Relaxed structures: Pnma IrGe(001) on P-4m2 AlGaAs2(001) [zincblende (100)]

5 cells of IrGe(001) on 6 of AlGaAs2(001), with [100] along [110]; the film is strained by +1.6% and −4.5% in the plane and +1.8% along its normal. The learned potential PET-MAD placed the film on the substrate, for up to three pairs of terminations. DFT then relaxed up to 6 Å on each side of the interface, with the rest of the substrate held and the rest of the film rigid, and the same atoms of each slab alone.

The interface (24 Al, 48 As, 24 Ga, 40 Ge and 40 Ir atoms), relaxed in r2SCAN+rVV10:
176
Lattice="3.9959 3.9959 0 -11.9877 11.9877 0 0 0 48" pbc="T T F"
Ga 0 0 7.164
As -0.003 2.283 7.213
Ga -3.996 3.996 7.164
As 0 5.709 7.216
As -3.998 6.279 7.213
Ga -7.992 7.992 7.164
As -3.996 9.705 7.216
As -7.994 10.274 7.213
As -7.992 13.701 7.216
Al 1.997 1.995 8.707
Al -1.999 5.991 8.707
Al 1.997 5.991 8.709
Al -5.995 9.987 8.707
Al -1.999 9.986 8.709
Al -5.995 13.982 8.709
As -2.003 3.994 10.145
As 2.004 3.992 10.145
As -5.999 7.989 10.145
As -1.992 7.988 10.145
As -9.995 11.985 10.145
As -5.988 11.984 10.145
Ga 0 0 11.558
Ga -3.996 3.996 11.558
Ga 0 3.996 11.558
Ga -7.992 7.992 11.558
Ga -3.996 7.992 11.558
Ga -7.992 11.988 11.558
As 0 1.998 12.979
As -3.996 5.994 12.979
As 0 5.994 12.979
As -7.992 9.99 12.979
As -3.996 9.99 12.979
As -7.992 13.986 12.979
Al -1.998 1.998 14.394
Al 1.998 1.998 14.394
Al -5.994 5.994 14.394
Al -1.998 5.994 14.394
Al -9.99 9.99 14.394
Al -5.994 9.99 14.394
As -1.998 3.996 15.809
As 1.998 3.996 15.809
As -5.994 7.992 15.809
As -1.998 7.992 15.809
As -9.99 11.988 15.809
As -5.994 11.988 15.809
Ga 0 0 17.23
Ga -3.996 3.996 17.23
Ga 0 3.996 17.23
Ga -7.992 7.992 17.23
Ga -3.996 7.992 17.23
Ga -7.992 11.988 17.23
As 0 1.998 18.651
As -3.996 5.994 18.651
As 0 5.994 18.651
As -7.992 9.99 18.651
As -3.996 9.99 18.651
As -7.992 13.986 18.651
Al -1.998 1.998 20.066
Al 1.998 1.998 20.066
Al -5.994 5.994 20.066
Al -1.998 5.994 20.066
Al -9.99 9.99 20.066
Al -5.994 9.99 20.066
As -1.998 3.996 21.481
As 1.998 3.996 21.481
As -5.994 7.992 21.481
As -1.998 7.992 21.481
As -9.99 11.988 21.481
As -5.994 11.988 21.481
Ga 0.014 4.016 22.885
Ga 3.978 4 22.889
Ga -3.992 7.985 22.907
Ga 0 7.975 22.908
Ga -7.989 11.971 22.876
Ga -3.998 11.963 22.92
As -0.045 2.02 24.278
As -3.956 5.983 24.317
As 0.061 5.978 24.336
As -7.981 9.993 24.324
As -8.017 13.963 24.266
As -4.017 9.963 24.375
Al 1.949 1.957 25.643
Al -1.937 5.886 25.728
Al -5.954 5.991 25.721
Al -6.025 13.984 25.663
Al -1.953 2.099 25.821
Al -6.033 9.971 25.816
As 2.058 3.941 26.998
As -1.914 7.923 27.022
As -10.252 11.96 27.091
As -6.049 12.057 27.139
As -6.099 7.926 27.227
As -1.942 4.053 27.345
Ga -8.161 12.369 28.248
Ga -3.926 7.897 28.376
Ga 0.192 3.904 28.615
Ge -8.244 15.654 28.785
Ge -1.01 7.998 29.306
Ge -3.046 10.989 29.42
Ge 1.902 6.032 29.509
Ge -5.659 13.022 29.457
Ir 0.173 1.736 30.022
Ir -2.654 4.331 29.984
Ir -9.742 11.535 29.976
Ir -4.782 6.372 30.166
Ir -7.362 9.277 30.287
Ir -7.878 13.756 30.304
Ir -0.288 5.914 30.398
Ir -3.033 8.759 30.551
Ir 1.971 3.792 30.736
Ir -5.156 10.979 30.679
Ge -2.629 6.364 31.343
Ge -7.613 11.404 31.333
Ge -5.318 8.545 31.439
Ge -0.51 3.745 31.464
Ge -9.999 13.429 31.582
Ge -3.269 3.523 32.247
Ge -10.394 10.719 32.265
Ge -5.653 5.865 32.443
Ge -8.041 8.325 32.43
Ge -0.832 1.066 32.465
Ir 0.706 5.106 33.239
Ir -1.62 7.465 33.231
Ir -6.468 12.36 33.222
Ir -4.046 9.858 33.251
Ir -8.734 14.651 33.259
Ir -1.296 3.111 33.733
Ir -3.622 5.47 33.767
Ir -6.035 7.89 33.78
Ir -8.46 10.333 33.766
Ir -10.781 12.669 33.809
Ge 1.19 3.127 34.654
Ge -1.207 5.525 34.654
Ge -3.605 7.923 34.654
Ge -6.002 10.32 34.654
Ge -8.4 12.718 34.654
Ge 1.523 5.846 35.547
Ge -0.875 8.243 35.547
Ge -3.272 10.641 35.547
Ge -5.67 13.038 35.547
Ge -8.067 15.436 35.547
Ir -0.026 1.903 36.437
Ir -2.423 4.301 36.437
Ir -4.821 6.698 36.437
Ir -7.219 9.096 36.437
Ir -9.616 11.493 36.437
Ir 1.965 3.896 36.971
Ir -0.433 6.293 36.971
Ir -2.83 8.691 36.971
Ir -5.228 11.088 36.971
Ir -7.625 13.486 36.971
Ge -0.45 3.876 37.853
Ge -2.847 6.273 37.853
Ge -5.245 8.671 37.853
Ge -7.642 11.068 37.853
Ge -10.04 13.466 37.853
Ge -0.821 1.111 38.718
Ge -3.218 3.508 38.718
Ge -5.616 5.906 38.718
Ge -8.013 8.303 38.718
Ge -10.411 10.701 38.718
Ir 0.785 5.117 39.621
Ir -1.612 7.514 39.621
Ir -4.01 9.912 39.621
Ir -6.408 12.309 39.621
Ir -8.805 14.707 39.621
Ir -1.237 3.091 40.086
Ir -3.635 5.489 40.086
Ir -6.032 7.886 40.086
Ir -8.43 10.284 40.086
Ir -10.827 12.681 40.086
Ge 1.133 3.065 40.834
Ge -1.264 5.463 40.834
Ge -3.662 7.86 40.834
Ge -6.06 10.258 40.834
Ge -8.457 12.655 40.834

The strained slab of Pnma IrGe(001) alone (40 Ge and 40 Ir atoms), relaxed in r2SCAN+rVV10:
80
Lattice="3.9959 3.9959 0 -11.9877 11.9877 0 0 0 25.6" pbc="T T F"
Ge 1.714 5.842 6.927
Ge -8.055 15.614 6.931
Ge -3.116 10.781 7.061
Ge -0.839 8.17 7.53
Ge -5.729 13.058 7.531
Ir -0.037 1.875 8.013
Ir -2.349 4.134 8.003
Ir -9.762 11.547 8.003
Ir -4.803 6.632 8.052
Ir -7.267 9.095 8.052
Ir 1.922 3.833 8.407
Ir -0.213 6.001 8.397
Ir -2.997 8.772 8.447
Ir -5.125 10.9 8.447
Ir -7.897 13.685 8.397
Ge -2.68 6.277 9.189
Ge -7.62 11.217 9.19
Ge -0.405 3.794 9.44
Ge -5.284 8.614 9.408
Ge -10.105 13.493 9.439
Ge -0.85 1.061 10.209
Ge -3.196 3.467 10.218
Ge -5.608 5.878 10.245
Ge -8.02 8.289 10.244
Ge -10.432 10.703 10.218
Ir -1.637 7.443 11.081
Ir -4.017 9.882 11.143
Ir -6.455 12.262 11.082
Ir 0.785 5.095 11.152
Ir -8.804 14.684 11.151
Ir -3.633 5.434 11.618
Ir -8.464 10.264 11.617
Ir -1.205 3.071 11.674
Ir -6.016 7.882 11.664
Ir -10.827 12.692 11.674
Ge 1.195 3.107 12.535
Ge -1.202 5.505 12.535
Ge -3.6 7.902 12.535
Ge -5.997 10.3 12.535
Ge -8.395 12.697 12.535
Ge 1.528 5.826 13.428
Ge -0.87 8.223 13.428
Ge -3.267 10.621 13.428
Ge -5.665 13.018 13.428
Ge -8.062 15.416 13.428
Ir -0.021 1.883 14.318
Ir -2.418 4.28 14.318
Ir -4.816 6.678 14.318
Ir -7.213 9.075 14.318
Ir -9.611 11.473 14.318
Ir 1.97 3.876 14.852
Ir -0.428 6.273 14.852
Ir -2.825 8.671 14.852
Ir -5.223 11.068 14.852
Ir -7.62 13.466 14.852
Ge -0.445 3.856 15.734
Ge -2.842 6.253 15.734
Ge -5.24 8.651 15.734
Ge -7.637 11.048 15.734
Ge -10.035 13.446 15.734
Ge -0.816 1.09 16.599
Ge -3.213 3.488 16.599
Ge -5.611 5.886 16.599
Ge -8.008 8.283 16.599
Ge -10.406 10.681 16.599
Ir 0.79 5.097 17.502
Ir -1.607 7.494 17.502
Ir -4.005 9.892 17.502
Ir -6.402 12.289 17.502
Ir -8.8 14.687 17.502
Ir -1.232 3.071 17.967
Ir -3.629 5.468 17.967
Ir -6.027 7.866 17.967
Ir -8.424 10.264 17.967
Ir -10.822 12.661 17.967
Ge 1.138 3.045 18.715
Ge -1.259 5.443 18.715
Ge -3.657 7.84 18.715
Ge -6.054 10.238 18.715
Ge -8.452 12.635 18.715
